Relaxed surfaces of Ti3GeSi2 (Cmcm)

Miller indices refer to the conventional cell with roughly a = 3.6 Å, b = 9.4 Å, c = 10.9 Å. A slab's termination, or an adsorbate's site, needn't be the most stable one. Unless it was free, the lattice is the bulk crystal's, which may come from another functional.

A (001) slab (2 Ge, 4 Si and 6 Ti atoms), relaxed in RPBE with the first 4 atoms held:
12
Lattice="3.5894 0 0 1.7947 4.7694 0 0 0 23.8558" pbc="T T F"
Ti 3.589 1.311 11.007
Ge 3.589 3.894 11.007
Si 1.795 0.8 12.848
Ti 1.795 3.379 12.888
Si 3.589 4.155 7.228
Ti 3.589 1.386 7.529
Ti 1.795 3.41 9.079
Si 1.795 0.804 9.183
Ti 3.589 1.354 14.688
Si 3.589 3.981 14.652
Ti 1.795 3.327 16.286
Ge 1.795 0.627 16.713

A (001) slab with H added as an adsorbate (4 Ge, 1 H, 8 Si and 12 Ti atoms), relaxed in RPBE with the first 16 atoms held:
25
Lattice="1.7947 4.7694 0 -7.1788 0 0 0 0 23.8558" pbc="T T F"
Si -3.589 4.155 5.978
Si 0 4.155 5.978
Ti -3.589 1.386 6.279
Ti 0 1.386 6.279
Ti -5.384 3.41 7.829
Ti -1.795 3.41 7.829
Si -5.384 0.804 7.933
Si -1.795 0.804 7.933
Ti -3.589 1.311 9.757
Ti 0 1.311 9.757
Ge -3.589 3.894 9.757
Ge 0 3.894 9.757
Si -5.384 0.8 11.598
Si -1.795 0.8 11.598
Ti -5.384 3.379 11.638
Ti -1.795 3.379 11.638
Ti -3.6 1.342 13.435
Si -3.599 3.963 13.425
Si 0.011 4.034 13.358
Ti 0.009 1.385 13.495
Ti -5.438 3.239 15.025
Ti -1.741 3.207 14.977
H 0.01 2.333 15.199
Ge -5.311 0.514 15.514
Ge -1.865 0.539 15.484

A (001) slab with H added as an adsorbate (4 Ge, 1 H, 8 Si and 12 Ti atoms), relaxed in RPBE with the first 16 atoms held:
25
Lattice="1.7947 4.7694 0 -7.1788 0 0 0 0 23.8558" pbc="T T F"
Ge -5.384 0.627 5.893
Ge -1.795 0.627 5.893
Ti -5.384 3.327 6.32
Ti -1.795 3.327 6.32
Ti -3.589 1.354 7.917
Ti 0 1.354 7.917
Si -3.589 3.981 7.953
Si 0 3.981 7.953
Ti -5.384 3.379 9.717
Ti -1.795 3.379 9.717
Si -5.384 0.8 9.757
Si -1.795 0.8 9.757
Ti -3.589 1.311 11.598
Ti 0 1.311 11.598
Ge -3.589 3.894 11.598
Ge 0 3.894 11.598
Si -5.396 0.753 13.373
Si -1.785 0.828 13.448
Ti -1.782 3.436 13.529
Ti -5.397 3.376 13.596
Ti -3.651 1.502 15.033
Ti 0.06 1.477 15.075
H -5.39 2.426 15.305
Si -3.547 4.22 15.388
Si -0.044 4.26 15.423

A (001) slab with H added as an adsorbate (4 Ge, 1 H, 8 Si and 12 Ti atoms), relaxed in RPBE with the first 16 atoms held:
25
Lattice="1.7947 4.7694 0 -7.1788 0 0 0 0 23.8558" pbc="T T F"
Si -3.589 4.155 5.978
Si 0 4.155 5.978
Ti -3.589 1.386 6.279
Ti 0 1.386 6.279
Ti -5.384 3.41 7.829
Ti -1.795 3.41 7.829
Si -5.384 0.804 7.933
Si -1.795 0.804 7.933
Ti -3.589 1.311 9.757
Ti 0 1.311 9.757
Ge -3.589 3.894 9.757
Ge 0 3.894 9.757
Si -5.384 0.8 11.598
Si -1.795 0.8 11.598
Ti -5.384 3.379 11.638
Ti -1.795 3.379 11.638
Ti -3.607 1.335 13.428
Ti 0.015 1.376 13.38
Si 0.005 4.014 13.369
Si -3.588 3.958 13.478
Ti -5.541 3.334 15.144
Ti -1.634 3.379 15.147
Ge -1.749 0.752 15.395
Ge -5.434 0.601 15.497
H -0.002 2.852 16.04

A (001) slab with N added as an adsorbate (4 Ge, 1 N, 8 Si and 12 Ti atoms), relaxed in RPBE with the first 16 atoms held:
25
Lattice="1.7947 4.7694 0 -7.1788 0 0 0 0 23.8558" pbc="T T F"
Ge -5.384 0.627 5.893
Ge -1.795 0.627 5.893
Ti -5.384 3.327 6.32
Ti -1.795 3.327 6.32
Ti -3.589 1.354 7.917
Ti 0 1.354 7.917
Si -3.589 3.981 7.953
Si 0 3.981 7.953
Ti -5.384 3.379 9.717
Ti -1.795 3.379 9.717
Si -5.384 0.8 9.757
Si -1.795 0.8 9.757
Ti -3.589 1.311 11.598
Ti 0 1.311 11.598
Ge -3.589 3.894 11.598
Ge 0 3.894 11.598
Si -1.805 0.774 13.362
Si -5.377 0.815 13.517
Ti -5.354 3.442 13.513
Ti -1.822 3.404 13.498
Ti -3.383 1.311 15.267
Ti -0.209 1.259 15.276
Si -0.017 3.898 15.328
Si -3.568 4.139 15.423
N -1.819 0.667 16.256

A (001) slab with N added as an adsorbate (4 Ge, 1 N, 8 Si and 12 Ti atoms), relaxed in RPBE with the first 16 atoms held:
25
Lattice="1.7947 4.7694 0 -7.1788 0 0 0 0 23.8558" pbc="T T F"
Si -3.589 4.155 5.978
Si 0 4.155 5.978
Ti -3.589 1.386 6.279
Ti 0 1.386 6.279
Ti -5.384 3.41 7.829
Ti -1.795 3.41 7.829
Si -5.384 0.804 7.933
Si -1.795 0.804 7.933
Ti -3.589 1.311 9.757
Ti 0 1.311 9.757
Ge -3.589 3.894 9.757
Ge 0 3.894 9.757
Si -5.384 0.8 11.598
Si -1.795 0.8 11.598
Ti -5.384 3.379 11.638
Ti -1.795 3.379 11.638
Ti -3.612 1.336 13.325
Ti 0.025 1.387 13.426
Si -3.578 3.976 13.362
Si 0.028 4.146 13.552
N -0.015 2.881 14.949
Ti -5.242 3.082 15.087
Ti -1.896 3.275 15.126
Ge -5.577 0.481 15.595
Ge -3.221 1.13 16.056
